Relaxed structures: Fm-3m Ag(110) on Pmn21 Cu2CdSiS4(010)

8 cells of Ag(110) on 2 of Cu2CdSiS4(010), with [1-12] along [101]; the film is strained by +2.5% and −2.4% in the plane and +0.5% along its normal. The learned potential PET-MAD placed the film on the substrate, for up to three pairs of terminations. DFT then relaxed up to 6 Å on each side of the interface, with the rest of the substrate held and the rest of the film rigid, and the same atoms of each slab alone.

The strained slab of Fm-3m Ag(110) alone (Ag64), relaxed in r2SCAN+rVV10:
64
Lattice="6.2235 7.5793 0 -6.2235 7.5793 0 0 0 23.04" pbc="T T F"
Ag -0.01 2.581 6.521
Ag -0.788 5.423 6.521
Ag 3.102 6.371 6.521
Ag -5.455 7.318 6.521
Ag -1.565 8.266 6.521
Ag 2.324 9.213 6.521
Ag -2.344 11.108 6.521
Ag 1.546 12.055 6.521
Ag -2.341 3.527 7.861
Ag 1.548 4.475 7.861
Ag -3.119 6.37 7.861
Ag 0.77 7.317 7.861
Ag 4.66 8.264 7.861
Ag -3.897 9.212 7.861
Ag -0.008 10.159 7.861
Ag -0.786 13.001 7.861
Ag -0.007 2.58 9.359
Ag -0.785 5.422 9.359
Ag 3.105 6.37 9.359
Ag -5.452 7.317 9.359
Ag -1.562 8.264 9.359
Ag 2.327 9.212 9.359
Ag -2.34 11.107 9.359
Ag 1.549 12.054 9.359
Ag -2.339 3.527 10.791
Ag 1.55 4.474 10.791
Ag -3.117 6.369 10.791
Ag 0.772 7.316 10.791
Ag 4.662 8.264 10.791
Ag -3.895 9.211 10.791
Ag -0.006 10.159 10.791
Ag -0.783 13.001 10.791
Ag -0.005 2.579 12.248
Ag -0.783 5.421 12.248
Ag 3.107 6.368 12.248
Ag -5.45 7.316 12.248
Ag -1.561 8.263 12.248
Ag 2.329 9.21 12.248
Ag -2.339 11.105 12.248
Ag 1.551 12.053 12.248
Ag -2.34 3.526 13.681
Ag 1.55 4.473 13.681
Ag -3.118 6.368 13.681
Ag 0.772 7.316 13.681
Ag 4.662 8.263 13.681
Ag -3.896 9.21 13.681
Ag -0.006 10.158 13.681
Ag -0.784 13 13.681
Ag -0.007 2.578 15.18
Ag -0.785 5.42 15.18
Ag 3.105 6.367 15.18
Ag -5.452 7.315 15.18
Ag -1.563 8.262 15.18
Ag 2.327 9.21 15.18
Ag -2.341 11.104 15.18
Ag 1.549 12.052 15.18
Ag -2.343 3.526 16.519
Ag 1.547 4.473 16.519
Ag -3.121 6.368 16.519
Ag 0.769 7.316 16.519
Ag 4.658 8.263 16.519
Ag -3.899 9.21 16.519
Ag -0.009 10.158 16.519
Ag -0.787 13 16.519
